Computed properties of Mn4Co3Ni (P4/mmm)

The starting structure is a guess, made by putting other elements into another crystal's structure, and relaxing or resizing it with learned potentials.

PBEsol: plane-wave DFT (VASP), gave the structure
HSE06: hybrid DFT (our DFT code), at the PBEsol geometry

Computing times, on virtual CPUs of a shared AMD EPYC server
Method | k-points | One run
PBEsol (VASP) | 13×13×3 | not given
OFR2 (VASP) | 13×13×3 | not given
r2SCAN (our DFT code) | 13×13×3 | 74 s on 1 CPU
HSE06 (our DFT code) | 11×11×3 | 45 s on 12 CPUs
PBEsol+DMFT (w2dynamics) | 16×16×4 | not given
One run is the wall time to compute the 8-atom cell from scratch, at fixed geometry with those k-points, plus any analysis of its bands, orbitals and charges, which differs between methods. DMFT's k-points and times are for primitive cells, which can have fewer atoms, and one run covers its bands and all the iterations of its loop.

The formation energy's elemental references include antiferromagnetic fcc Mn. The anisotropy is the energy with the spins across an axis, as a mean over such directions, less that with them along it. Here that axis is the crystal's main axis of symmetry. It is the spin-orbit part alone, with no dipolar or shape energy, for a perfectly ordered crystal at 0 K, from the magnetic force theorem on a finer k-mesh than the one listed (in the first method, 23×23×6). In tests on 17 metals, PBEsol gave the measured sign for 16, but came within a factor of two for only 10. HSE06 tends to make a metal's bands too wide and its moments too large, so a GGA is often nearer to measurement. Bulk Mn4Co3Ni was computed with parallel spins. At its relaxed geometry under PBEsol, one antiparallel start ends within 15 meV per magnetic atom, so the true order is left open.

Method | Formation energy (eV/atom) | Spin moment per atom (μB) | Volume per atom (Å³) | Magnetocrystalline anisotropy (positive for an easy axis), in meV/atom
PBEsol | 0.028 | 2.07 | 11.29 | −0.002
HSE06 | n/a | 2.45 | n/a | n/a

It has no band gap in PBEsol, and the states at the Fermi level are mainly Mn d and Co d. It has none in HSE06 either. r2SCAN in our DFT code disagrees on the formation energy, giving −0.202 eV/atom. Dynamical mean-field theory (PBEsol+DMFT in w2dynamics; U = 7.3 eV and J = 0.88 eV on Co d; U = 6 eV and J = 0.76 eV on Mn d; U = 8.5 eV and J = 0.93 eV on Ni d) describes the paramagnet at 600 K. Such results depend on U and J. The paramagnet is a bad metal, in which d electrons of Mn scatter too strongly to form quasiparticles, so it has no mass enhancement. It has unscreened d moments of up to 3.4 μB.

At 0 K, PBEsol in our DFT code finds no imaginary vibration at the zone centre. In PBEsol it is unstable against its elements.

The crystal is tetragonal (P4/mmm). Its primitive cell in POSCAR format:
Mn4Co3Ni
1.0
2.831 0 0
0 2.831 0
0 0 11.2662
Mn Co Ni
4 3 1
Direct
0 0 0.1237
0 0 0.8763
0 0 0.3717
0 0 0.6283
0.5 0.5 0
0.5 0.5 0.2474
0.5 0.5 0.7526
0.5 0.5 0.5